Relaxed structures from a DFT study of a C dangling bond (backed by three C, a C on a Si site of the top layer) near the interface of SiO2 on the polar faces of 4H-SiC (model 4)

They can include metastable forms and reference structures, such as a clean host or a free molecule. Learned potentials proposed many of the starting structures, and made any amorphous part.

A reaction's end (C92H10NO62Si118, net moment 1 μB), relaxed in r2SCAN:
283
Lattice="11.0972 0 0 -0.4268 11.089 0 -0.2095 -0.4619 25.8273" pbc="T T T"
C 10.218 9.216 0.545
C 8.891 4.117 0.635
C 1.651 0.393 0.694
C 9.744 1.123 0.704
C 6.72 1.917 0.676
C 0.77 3.33 0.692
C -0.038 6.279 0.745
C 7.181 9.968 0.676
C 4.186 10.665 0.726
C 3.776 2.575 0.813
C 5.927 4.716 0.795
C 2.953 5.533 0.76
C 8.053 7.033 0.777
C 5.077 7.737 0.808
C 2.187 8.56 0.751
Si 6.32 0.153 1.247
Si 8.926 10.461 1.247
Si 0.358 1.608 1.328
Si 8.458 2.37 1.287
Si 2.486 3.817 1.338
Si 10.601 4.569 1.326
Si 4.651 6.007 1.346
Si 1.685 6.786 1.288
Si 9.776 7.521 1.296
Si 0.81 9.747 1.298
Si 3.355 0.842 1.36
Si 7.635 5.304 1.358
Si 6.777 8.24 1.367
Si 5.452 3.057 1.502
Si 3.848 8.97 1.499
C 6.357 0.131 3.183
C 3.363 0.847 3.249
C 0.372 1.6 3.216
C 8.479 2.35 3.198
C 2.499 3.814 3.237
C 10.611 4.558 3.219
C 7.634 5.295 3.247
C 4.665 6.019 3.247
C 1.671 6.79 3.202
C 9.774 7.525 3.202
C 6.785 8.258 3.25
C 0.804 9.727 3.199
C 8.92 10.463 3.169
C 5.486 3.061 3.334
C 3.818 8.987 3.331
Si 1.651 0.364 3.849
Si 9.759 1.106 3.825
Si 2.941 5.543 3.847
Si -0.044 6.292 3.831
Si 10.192 9.24 3.834
Si 7.211 9.988 3.832
Si 6.788 1.835 3.871
Si 3.768 2.575 3.893
Si 0.792 3.326 3.852
Si 8.912 4.063 3.857
Si 5.934 4.8 3.895
Si 8.071 7.026 3.857
Si 5.095 7.744 3.898
Si 2.084 8.499 3.865
Si 4.237 10.728 3.879
C 1.655 0.366 5.736
C 9.761 1.105 5.724
C 0.795 3.322 5.736
C 8.915 4.058 5.745
C 2.94 5.543 5.732
C -0.049 6.285 5.723
C 8.065 7.021 5.744
C 2.082 8.502 5.745
C 10.192 9.244 5.725
C 7.21 9.987 5.73
C 6.79 1.839 5.758
C 3.785 2.579 5.765
C 5.936 4.801 5.768
C 5.086 7.756 5.769
C 4.233 10.725 5.759
Si 8.064 0.611 6.387
Si 5.081 1.353 6.397
Si 2.075 2.096 6.375
Si 10.191 2.826 6.379
Si 7.215 3.565 6.394
Si 4.221 4.309 6.373
Si 1.23 5.05 6.356
Si 9.344 5.785 6.369
Si 6.358 6.525 6.393
Si 3.369 7.266 6.372
Si 0.373 8.01 6.367
Si 8.485 8.751 6.366
Si 5.51 9.489 6.39
Si 2.518 10.23 6.373
Si 10.615 10.969 6.364
C 1.233 5.05 8.241
C -0.052 -0.114 8.256
C 8.062 0.613 8.285
C 5.083 1.349 8.29
C 2.082 2.105 8.259
C 10.192 2.825 8.282
C 7.217 3.566 8.292
C 4.226 4.303 8.253
C 9.339 5.783 8.262
C 6.347 6.524 8.277
C 3.372 7.264 8.256
C 0.373 8.011 8.259
C 8.48 8.75 8.26
C 5.509 9.489 8.29
C 2.522 10.23 8.262
Si 1.664 0.382 8.867
Si 9.761 1.099 8.921
Si 6.789 1.844 8.928
Si 3.796 2.583 8.879
Si 0.802 3.338 8.894
Si 8.926 4.062 8.921
Si 5.925 4.794 8.897
Si 2.945 5.531 8.862
Si -0.046 6.274 8.869
Si 8.052 7.018 8.878
Si 5.071 7.764 8.905
Si 2.095 8.498 8.87
Si 10.185 9.254 8.873
Si 7.217 9.983 8.924
Si 4.224 10.713 8.922
C 1.668 0.391 10.732
C 2.952 5.518 10.729
C -0.04 6.273 10.741
C 8.045 7.016 10.748
C 2.098 8.49 10.742
C 10.188 9.257 10.746
C 9.754 1.097 10.824
C 6.79 1.847 10.829
C 3.8 2.577 10.751
C 0.802 3.346 10.787
C 8.93 4.067 10.826
C 5.919 4.79 10.783
C 5.068 7.768 10.802
C 7.22 9.988 10.829
C 4.224 10.709 10.833
Si 1.679 6.748 11.339
Si 9.771 7.515 11.313
Si 0.818 9.743 11.312
Si 3.368 0.877 11.409
Si 0.374 1.611 11.38
Si 5.482 3.063 11.429
Si 2.532 3.795 11.389
Si 7.622 5.29 11.408
Si 4.636 6.031 11.386
Si 6.788 8.259 11.419
Si 6.364 0.126 11.475
Si 8.495 2.348 11.488
Si 10.636 4.587 11.477
Si 3.77 8.98 11.466
Si 8.928 10.455 11.508
C 9.765 7.511 13.13
C 0.861 9.772 13.133
C 0.365 1.616 13.22
C 1.721 6.688 13.184
C 2.666 3.658 13.312
C 7.581 5.276 13.293
C 4.617 6.039 13.261
C 6.796 8.257 13.311
C 6.362 0.133 13.381
C 3.402 1.05 13.36
C 8.474 2.364 13.414
C 5.297 3.009 13.374
C 3.749 8.989 13.446
C 10.669 4.609 13.475
C 8.943 10.429 13.543
C 3.782 2.576 13.609
Si 1.634 0.382 13.807
Si 8.115 7.022 13.807
Si 0.871 3.273 13.937
Si 5.824 4.781 13.895
Si 2.957 5.457 13.876
Si 0.019 6.479 13.919
Si 5.106 7.722 13.917
Si 1.915 8.427 13.905
Si 10.369 9.112 13.92
Si 9.822 1.129 14.032
Si 6.745 1.871 14.021
Si 8.885 4.115 14.018
Si 4.199 10.771 13.964
Si 7.16 9.952 14.058
C 0.399 8.023 15.129
O 1.317 0.212 15.403
O 8.444 7.002 15.421
O 5.675 4.918 15.527
O 2.85 5.435 15.517
O 5.391 7.525 15.534
O 10.149 1.291 15.618
O 0.899 3.03 15.56
O 8.635 4.374 15.644
O 4.247 10.703 15.616
O 6.926 1.963 15.658
O 6.77 9.888 15.69
H 3.197 1.963 16.062
Si 0.652 1.514 16.214
H 0.399 8.095 16.21
Si 8.484 5.771 16.48
Si 5.642 6.234 16.496
Si 5.459 10.245 16.608
N 2.587 1.7 16.834
Si 2.927 5.565 17.123
H 2.962 0.839 17.219
Si 6.739 1.891 17.261
O 7.071 6.044 17.292
O 9.812 5.792 17.39
H 2.642 2.444 17.517
O 1.472 6.169 17.525
O 4.34 6.32 17.469
O 6.237 0.399 17.573
O 5.54 2.921 17.622
O 0.284 1.404 17.782
O 4.861 9.23 17.75
O 3.226 4.21 17.984
Si 0.001 6.258 18.229
O 8.009 2.057 18.271
O -0.332 7.807 18.594
Si 4.519 3.519 18.715
Si 0.169 0.898 19.279
Si 4.578 9.67 19.299
O 10.441 10.402 19.272
O 3.934 -0.196 19.407
O 3.781 2.362 19.534
O 0.086 5.271 19.534
O 5.433 4.397 19.727
Si -0.032 8.975 19.671
Si 8.491 2.003 19.838
O 1.571 9.075 19.803
O 10.105 1.823 19.946
O 5.959 10.036 19.993
O 1.596 1.007 20.058
Si 3.208 1.02 20.19
O 2.266 6.525 20.225
O 4.019 8.437 20.195
O 7.926 3.413 20.451
Si 2.528 8.074 20.64
Si 1.118 5.486 20.745
O 7.934 0.783 20.765
Si 6.447 3.916 20.913
O 8.247 9.279 20.944
O 10.574 8.463 21.127
Si 7.061 10.357 21.089
O 1.864 4.188 21.375
O 5.783 2.609 21.587
O 8.557 6.751 21.738
O 3.637 1.083 21.759
Si 9.138 8.26 21.814
O 6.522 5.141 21.955
O 0.422 6.178 22.032
O 2.153 8.234 22.223
Si 4.565 2.161 22.528
O 6.539 10.074 22.6
Si 7.493 6.115 22.788
Si 2.453 4.39 22.895
O 3.779 3.503 22.978
Si 1.401 7.035 23.037
O 2.633 5.967 23.306
O 6.641 7.385 23.41
O 9.171 8.57 23.418
Si 6.246 8.956 23.739
O 5.211 1.532 23.88
O 8.266 5.184 23.908
O 4.638 9.028 23.94
O 7.653 2.557 24.03
O 2.974 -0.345 24.126
O 1.022 1.443 24.091
O 10.118 3.229 24.08
O 1.445 3.954 24.053
O -0.022 10.07 24.061
O 0.326 7.474 24.167
Si 10.374 8.69 24.511
Si 8.661 3.725 24.575
Si 1.479 0.009 24.666
Si 0.478 2.849 24.674
Si 6.278 2.275 24.852
Si 3.467 9.627 24.865
O 7.036 9.498 25.048
O 5.747 3.837 25.204
O 2.453 8.331 25.187
H 9.538 0.671 25.431
H 3.632 2.124 25.547
H 2.782 5.082 25.497
H -0.253 5.8 25.477
H 7.806 6.574 25.515
H 4.808 7.28 25.543

A reaction's end (C92H10NO62Si118, net moment 1 μB), relaxed in r2SCAN:
283
Lattice="11.0972 0 0 -0.4268 11.089 0 -0.2095 -0.4619 25.8273" pbc="T T T"
C 10.223 9.222 0.544
C 8.896 4.127 0.633
C 1.656 0.4 0.697
C 9.748 1.13 0.705
C 6.724 1.925 0.675
C 0.772 3.336 0.698
C -0.034 6.286 0.748
C 7.186 9.971 0.672
C 4.191 10.673 0.728
C 3.779 2.582 0.815
C 5.932 4.724 0.799
C 2.956 5.541 0.765
C 8.056 7.039 0.777
C 5.08 7.743 0.812
C 2.192 8.567 0.752
Si 6.325 0.159 1.243
Si 8.929 10.466 1.246
Si 0.361 1.615 1.331
Si 8.461 2.379 1.286
Si 2.489 3.824 1.342
Si 10.604 4.576 1.329
Si 4.654 6.014 1.35
Si 1.689 6.795 1.291
Si 9.779 7.527 1.296
Si 0.815 9.754 1.298
Si 3.359 0.849 1.362
Si 7.638 5.312 1.36
Si 6.78 8.246 1.369
Si 5.455 3.064 1.503
Si 3.852 8.978 1.501
C 6.359 0.136 3.183
C 0.373 1.606 3.22
C 8.48 2.357 3.199
C 2.5 3.821 3.242
C 10.612 4.565 3.223
C 1.671 6.798 3.206
C 9.774 7.532 3.204
C 0.805 9.733 3.202
C 8.921 10.469 3.17
C 3.364 0.854 3.252
C 5.486 3.068 3.336
C 7.634 5.302 3.25
C 4.665 6.025 3.252
C 6.785 8.264 3.253
C 3.819 8.994 3.334
Si 9.759 1.112 3.827
Si -0.044 6.299 3.834
Si 10.193 9.247 3.836
Si 7.211 9.994 3.834
Si 1.651 0.37 3.853
Si 6.789 1.841 3.872
Si 3.768 2.581 3.897
Si 0.792 3.332 3.856
Si 8.913 4.07 3.86
Si 5.934 4.806 3.898
Si 2.941 5.55 3.851
Si 8.071 7.033 3.86
Si 5.094 7.751 3.901
Si 2.085 8.506 3.869
Si 4.238 10.734 3.881
C 1.653 0.373 5.741
C 9.759 1.111 5.728
C 0.793 3.329 5.741
C 8.913 4.064 5.748
C 2.937 5.551 5.738
C -0.05 6.292 5.728
C 8.063 7.028 5.748
C 10.19 9.251 5.729
C 7.208 9.993 5.734
C 6.787 1.845 5.761
C 3.783 2.585 5.77
C 5.933 4.807 5.771
C 5.082 7.762 5.774
C 2.079 8.51 5.751
C 4.231 10.732 5.762
Si 11.04 -0.114 6.369
Si 8.062 0.617 6.39
Si 5.077 1.36 6.4
Si 2.073 2.103 6.381
Si 10.189 2.832 6.383
Si 7.212 3.571 6.396
Si 4.217 4.316 6.378
Si 1.227 5.055 6.362
Si 9.341 5.791 6.372
Si 6.356 6.532 6.395
Si 3.365 7.274 6.379
Si 0.37 8.017 6.372
Si 8.483 8.758 6.37
Si 5.507 9.496 6.392
Si 2.515 10.237 6.378
C 1.226 5.054 8.249
C -0.056 -0.107 8.263
C 8.058 0.619 8.289
C 5.077 1.356 8.294
C 2.076 2.111 8.268
C 10.188 2.83 8.288
C 7.212 3.572 8.294
C 4.22 4.311 8.258
C 9.334 5.79 8.265
C 6.342 6.532 8.279
C 3.362 7.272 8.267
C 0.367 8.018 8.266
C 8.477 8.758 8.266
C 5.503 9.496 8.293
C 2.514 10.238 8.27
Si 1.658 0.389 8.88
Si 9.757 1.105 8.926
Si 6.783 1.85 8.929
Si 3.789 2.591 8.887
Si 0.797 3.343 8.905
Si 8.921 4.069 8.921
Si 5.921 4.802 8.898
Si 2.938 5.536 8.871
Si -0.053 6.28 8.874
Si 8.047 7.025 8.881
Si 5.065 7.771 8.907
Si 2.084 8.508 8.881
Si 10.183 9.261 8.883
Si 7.21 9.989 8.926
Si 4.218 10.72 8.926
C 1.661 0.401 10.749
C 2.94 5.521 10.739
C -0.05 6.279 10.748
C 9.747 1.101 10.833
C 6.781 1.852 10.827
C 3.792 2.585 10.759
C 0.794 3.35 10.803
C 8.924 4.074 10.826
C 5.913 4.796 10.78
C 8.039 7.025 10.751
C 5.06 7.773 10.8
C 2.082 8.503 10.757
C 10.186 9.266 10.762
C 7.208 9.992 10.832
C 4.214 10.713 10.834
Si 1.668 6.758 11.345
Si 9.763 7.522 11.32
Si 0.811 9.764 11.347
Si 3.365 0.887 11.418
Si 0.366 1.617 11.4
Si 5.473 3.07 11.427
Si 2.525 3.795 11.417
Si 7.615 5.299 11.403
Si 4.626 6.036 11.383
Si 6.777 8.263 11.423
Si 6.351 0.131 11.479
Si 8.483 2.356 11.479
Si 10.628 4.592 11.483
Si 3.761 8.982 11.466
Si 8.914 10.455 11.505
C 9.757 7.521 13.138
C 1.701 6.706 13.188
C 0.85 9.811 13.191
C 3.401 1.026 13.332
C 0.346 1.623 13.258
C 5.329 3.024 13.336
C 2.633 3.678 13.323
C 7.577 5.288 13.288
C 4.605 6.04 13.255
C 6.783 8.256 13.317
C 6.346 0.133 13.387
C 8.463 2.369 13.399
C 3.738 8.978 13.43
C 10.652 4.618 13.49
C 8.92 10.424 13.534
C 3.824 2.545 13.818
Si 8.105 7.028 13.814
Si 1.659 0.431 13.852
Si 5.824 4.792 13.873
Si 2.936 5.47 13.867
Si 0.007 6.488 13.928
Si 5.09 7.719 13.919
Si 1.909 8.436 13.918
Si 10.353 9.115 13.934
Si 9.77 1.119 13.985
Si 6.733 1.872 14.018
Si 0.859 3.296 13.954
Si 8.869 4.122 14.013
Si 4.186 10.752 13.971
Si 7.138 9.95 14.067
C 0.388 8.025 15.146
N 3.966 2.428 15.237
O 8.437 6.992 15.428
O 1.465 0.463 15.504
O 5.659 4.915 15.511
O 2.824 5.459 15.505
O 5.366 7.515 15.538
O 10.02 1.218 15.623
O 6.982 1.947 15.642
O 0.853 3.03 15.604
O 8.615 4.364 15.64
O 4.221 10.559 15.603
H 3.126 2.131 15.711
H 4.322 3.267 15.671
O 6.771 9.879 15.7
Si 0.424 1.549 16.166
H 0.391 8.081 16.228
Si 8.462 5.757 16.484
Si 5.613 6.223 16.5
Si 5.435 10.199 16.613
Si 2.903 5.511 17.115
Si 6.734 1.854 17.232
H 3.174 0.747 17.341
O 7.046 6.032 17.288
O 9.784 5.757 17.403
O 6.174 0.387 17.546
O 1.448 6.103 17.535
O 4.311 6.279 17.472
O 5.605 2.937 17.625
O 0.528 1.475 17.753
O 4.883 9.184 17.774
O 3.22 4.112 17.88
O 8.039 1.967 18.208
Si -0.021 6.221 18.236
O -0.34 7.779 18.572
Si 4.495 3.464 18.669
O 10.511 10.396 19.145
Si 0.242 0.892 19.228
Si 4.606 9.614 19.326
O 3.969 -0.269 19.512
O 3.794 2.292 19.483
O 0.053 5.253 19.554
Si 0.001 8.966 19.616
O 5.37 4.366 19.712
O 1.605 9.02 19.745
O 10.126 1.79 19.832
Si 8.503 1.971 19.774
O 6.001 9.987 19.989
O 1.607 0.963 20.096
Si 3.225 0.985 20.194
O 2.26 6.481 20.226
O 4.051 8.362 20.203
O 7.911 3.389 20.347
Si 2.544 8.033 20.621
O 7.958 0.778 20.743
Si 1.097 5.467 20.756
Si 6.444 3.905 20.853
O 8.292 9.3 20.938
O -0.492 8.495 21.089
Si 7.089 10.354 21.084
O 1.832 4.168 21.396
O 5.815 2.605 21.579
O 8.591 6.764 21.714
O 3.638 1.115 21.767
Si 9.178 8.271 21.794
O 6.569 5.142 21.882
O 0.408 6.185 22.035
O 2.154 8.227 22.198
Si 4.585 2.183 22.516
O 6.563 10.076 22.595
Si 7.512 6.117 22.745
Si 2.465 4.389 22.895
O 3.815 3.541 22.95
Si 1.403 7.038 23.027
O 2.63 5.969 23.297
O 6.651 7.384 23.371
O 9.2 8.57 23.401
Si 6.26 8.951 23.726
O 5.218 1.554 23.877
O 8.266 5.191 23.886
O 4.652 9.037 23.939
O 7.667 2.563 24.034
O 2.982 -0.337 24.13
O 1.01 1.443 24.096
O 10.136 3.263 24.08
O 1.49 3.938 24.075
O -0.008 10.071 24.063
O 0.343 7.479 24.171
Si 10.387 8.692 24.509
Si 8.669 3.742 24.569
Si 1.486 0.014 24.668
Si 0.488 2.856 24.68
Si 6.287 2.288 24.85
Si 3.479 9.634 24.864
O 7.052 9.475 25.044
O 5.757 3.849 25.207
O 2.465 8.337 25.189
H 9.544 0.678 25.432
H 3.635 2.132 25.549
H 2.784 5.089 25.502
H -0.248 5.807 25.48
H 7.807 6.578 25.514
H 4.812 7.286 25.547

A reaction's end (C92H10NO62Si118, net moment 1 μB), relaxed in r2SCAN:
283
Lattice="11.0972 0 0 -0.4268 11.089 0 -0.2095 -0.4619 25.8273" pbc="T T T"
C 10.218 9.217 0.545
C 8.891 4.117 0.635
C 1.651 0.393 0.694
C 9.744 1.123 0.704
C 6.72 1.917 0.676
C 0.77 3.33 0.692
C -0.038 6.279 0.745
C 7.181 9.969 0.676
C 4.186 10.666 0.726
C 3.776 2.575 0.812
C 5.927 4.717 0.795
C 2.953 5.534 0.76
C 8.053 7.033 0.777
C 5.077 7.737 0.808
C 2.187 8.56 0.751
Si 6.32 0.153 1.247
Si 8.926 10.461 1.247
Si 0.358 1.609 1.328
Si 8.458 2.371 1.287
Si 2.486 3.817 1.338
Si 10.601 4.569 1.326
Si 4.651 6.007 1.346
Si 1.685 6.787 1.288
Si 9.776 7.521 1.296
Si 0.81 9.748 1.298
Si 3.355 0.842 1.36
Si 7.635 5.305 1.358
Si 6.777 8.24 1.367
Si 5.452 3.058 1.502
Si 3.848 8.971 1.498
C 6.357 0.131 3.183
C 3.363 0.848 3.249
C 0.372 1.6 3.216
C 8.479 2.35 3.198
C 2.499 3.814 3.237
C 10.611 4.559 3.219
C 7.633 5.296 3.247
C 4.665 6.019 3.247
C 1.671 6.791 3.202
C 9.773 7.525 3.202
C 6.785 8.259 3.249
C 0.804 9.727 3.199
C 8.92 10.463 3.168
C 5.486 3.062 3.334
C 3.818 8.987 3.331
Si 1.651 0.364 3.849
Si 9.759 1.106 3.825
Si 2.941 5.543 3.846
Si -0.044 6.292 3.831
Si 10.192 9.24 3.834
Si 7.21 9.988 3.832
Si 6.788 1.835 3.871
Si 3.768 2.575 3.893
Si 0.792 3.326 3.852
Si 8.912 4.063 3.857
Si 5.934 4.801 3.895
Si 8.071 7.026 3.857
Si 5.095 7.744 3.897
Si 2.084 8.499 3.865
Si 4.237 10.728 3.879
C 1.655 0.366 5.736
C 9.761 1.106 5.724
C 0.795 3.323 5.735
C 8.915 4.058 5.745
C 2.941 5.544 5.732
C -0.048 6.285 5.723
C 8.065 7.021 5.744
C 2.082 8.503 5.745
C 10.192 9.244 5.725
C 7.21 9.987 5.73
C 6.79 1.84 5.758
C 3.785 2.579 5.765
C 5.936 4.801 5.768
C 5.086 7.756 5.769
C 4.233 10.725 5.759
Si 8.064 0.612 6.387
Si 5.081 1.353 6.396
Si 2.075 2.097 6.375
Si 10.191 2.826 6.379
Si 7.215 3.565 6.394
Si 4.221 4.309 6.373
Si 1.23 5.05 6.356
Si 9.344 5.785 6.369
Si 6.358 6.525 6.393
Si 3.369 7.267 6.372
Si 0.373 8.01 6.366
Si 8.485 8.751 6.366
Si 5.51 9.489 6.389
Si 2.518 10.23 6.372
Si 10.615 10.969 6.364
C 1.233 5.05 8.24
C -0.052 -0.113 8.255
C 8.062 0.613 8.285
C 5.083 1.349 8.29
C 2.082 2.106 8.258
C 10.192 2.825 8.282
C 7.217 3.566 8.292
C 4.226 4.303 8.253
C 9.339 5.783 8.262
C 6.347 6.524 8.277
C 3.372 7.265 8.256
C 0.373 8.012 8.259
C 8.48 8.75 8.259
C 5.509 9.489 8.29
C 2.521 10.231 8.262
Si 1.664 0.382 8.867
Si 9.761 1.099 8.921
Si 6.789 1.845 8.928
Si 3.796 2.584 8.879
Si 0.802 3.338 8.894
Si 8.926 4.062 8.921
Si 5.925 4.795 8.897
Si 2.945 5.531 8.862
Si -0.046 6.274 8.869
Si 8.052 7.018 8.878
Si 5.071 7.764 8.905
Si 2.095 8.498 8.87
Si 10.185 9.254 8.873
Si 7.217 9.983 8.924
Si 4.224 10.713 8.922
C 1.668 0.391 10.732
C 2.952 5.518 10.729
C -0.04 6.273 10.741
C 8.045 7.016 10.747
C 2.098 8.49 10.742
C 10.188 9.258 10.746
C 9.754 1.097 10.824
C 6.79 1.847 10.828
C 3.8 2.577 10.751
C 0.802 3.347 10.787
C 8.93 4.067 10.826
C 5.919 4.79 10.782
C 5.068 7.768 10.802
C 7.22 9.988 10.829
C 4.224 10.709 10.832
Si 1.68 6.748 11.339
Si 9.771 7.515 11.313
Si 0.818 9.743 11.312
Si 3.369 0.878 11.409
Si 0.374 1.611 11.38
Si 5.482 3.063 11.428
Si 2.532 3.795 11.389
Si 7.622 5.29 11.407
Si 4.636 6.032 11.386
Si 6.788 8.259 11.419
Si 6.364 0.126 11.475
Si 8.495 2.348 11.488
Si 10.636 4.587 11.477
Si 3.77 8.98 11.466
Si 8.928 10.455 11.508
C 9.765 7.511 13.129
C 0.861 9.772 13.133
C 0.365 1.616 13.22
C 1.721 6.688 13.184
C 2.666 3.658 13.311
C 7.581 5.276 13.292
C 4.618 6.039 13.26
C 6.796 8.257 13.311
C 6.361 0.133 13.381
C 3.402 1.05 13.359
C 8.474 2.364 13.414
C 5.297 3.009 13.374
C 3.749 8.989 13.446
C 10.669 4.609 13.475
C 8.943 10.429 13.543
C 3.782 2.576 13.608
Si 1.634 0.382 13.806
Si 8.115 7.022 13.807
Si 0.871 3.273 13.937
Si 5.824 4.781 13.894
Si 2.957 5.458 13.875
Si 0.019 6.479 13.919
Si 5.106 7.722 13.917
Si 1.915 8.427 13.905
Si 10.369 9.112 13.92
Si 9.822 1.13 14.032
Si 6.744 1.871 14.02
Si 8.885 4.115 14.018
Si 4.199 10.771 13.963
Si 7.16 9.952 14.058
C 0.399 8.023 15.129
O 1.317 0.212 15.403
O 8.444 7.002 15.421
O 5.675 4.918 15.527
O 2.85 5.435 15.517
O 5.391 7.526 15.534
O 10.15 1.292 15.618
O 0.9 3.031 15.56
O 8.635 4.374 15.644
O 4.246 10.702 15.615
O 6.926 1.963 15.657
O 6.769 9.888 15.69
H 3.197 1.966 16.061
Si 0.653 1.514 16.213
H 0.399 8.095 16.21
Si 8.484 5.771 16.48
Si 5.642 6.234 16.495
Si 5.457 10.245 16.608
N 2.589 1.7 16.832
Si 2.927 5.565 17.123
H 2.966 0.839 17.212
Si 6.738 1.891 17.26
O 7.071 6.044 17.292
O 9.812 5.791 17.39
H 2.645 2.441 17.518
O 1.472 6.169 17.525
O 4.34 6.32 17.468
O 6.234 0.4 17.573
O 5.541 2.923 17.622
O 0.287 1.405 17.781
O 4.861 9.23 17.75
O 3.226 4.21 17.984
Si 0 6.258 18.229
O 8.009 2.056 18.27
O -0.333 7.806 18.594
Si 4.519 3.519 18.715
Si 0.17 0.897 19.279
Si 4.578 9.669 19.299
O 10.442 10.402 19.272
O 3.934 -0.197 19.41
O 3.781 2.361 19.532
O 0.085 5.271 19.534
O 5.433 4.397 19.727
Si -0.032 8.975 19.671
Si 8.491 2.003 19.837
O 1.571 9.074 19.802
O 10.105 1.822 19.945
O 5.961 10.033 19.992
O 1.596 1.007 20.059
Si 3.208 1.021 20.19
O 2.265 6.524 20.226
O 4.019 8.436 20.196
O 7.926 3.413 20.449
Si 2.528 8.073 20.641
Si 1.117 5.485 20.745
O 7.933 0.783 20.764
Si 6.448 3.916 20.912
O 8.248 9.28 20.944
O 10.574 8.462 21.127
Si 7.062 10.357 21.089
O 1.863 4.188 21.376
O 5.785 2.608 21.586
O 8.557 6.752 21.737
O 3.637 1.085 21.76
Si 9.138 8.261 21.814
O 6.523 5.141 21.955
O 0.421 6.178 22.033
O 2.152 8.234 22.223
Si 4.566 2.163 22.527
O 6.538 10.074 22.599
Si 7.493 6.115 22.788
Si 2.454 4.39 22.894
O 3.782 3.507 22.974
Si 1.401 7.035 23.037
O 2.632 5.967 23.306
O 6.64 7.386 23.409
O 9.172 8.57 23.418
Si 6.245 8.956 23.738
O 5.211 1.533 23.88
O 8.266 5.185 23.908
O 4.637 9.029 23.94
O 7.654 2.557 24.03
O 2.973 -0.344 24.127
O 1.018 1.442 24.091
O 10.12 3.234 24.08
O 1.45 3.95 24.054
O -0.021 10.069 24.061
O 0.325 7.474 24.167
Si 10.374 8.69 24.511
Si 8.661 3.727 24.575
Si 1.478 0.009 24.666
Si 0.479 2.85 24.674
Si 6.278 2.276 24.852
Si 3.467 9.628 24.865
O 7.035 9.499 25.047
O 5.748 3.838 25.204
O 2.452 8.332 25.187
H 9.538 0.671 25.431
H 3.632 2.125 25.546
H 2.782 5.083 25.497
H -0.253 5.8 25.477
H 7.806 6.574 25.515
H 4.808 7.28 25.543
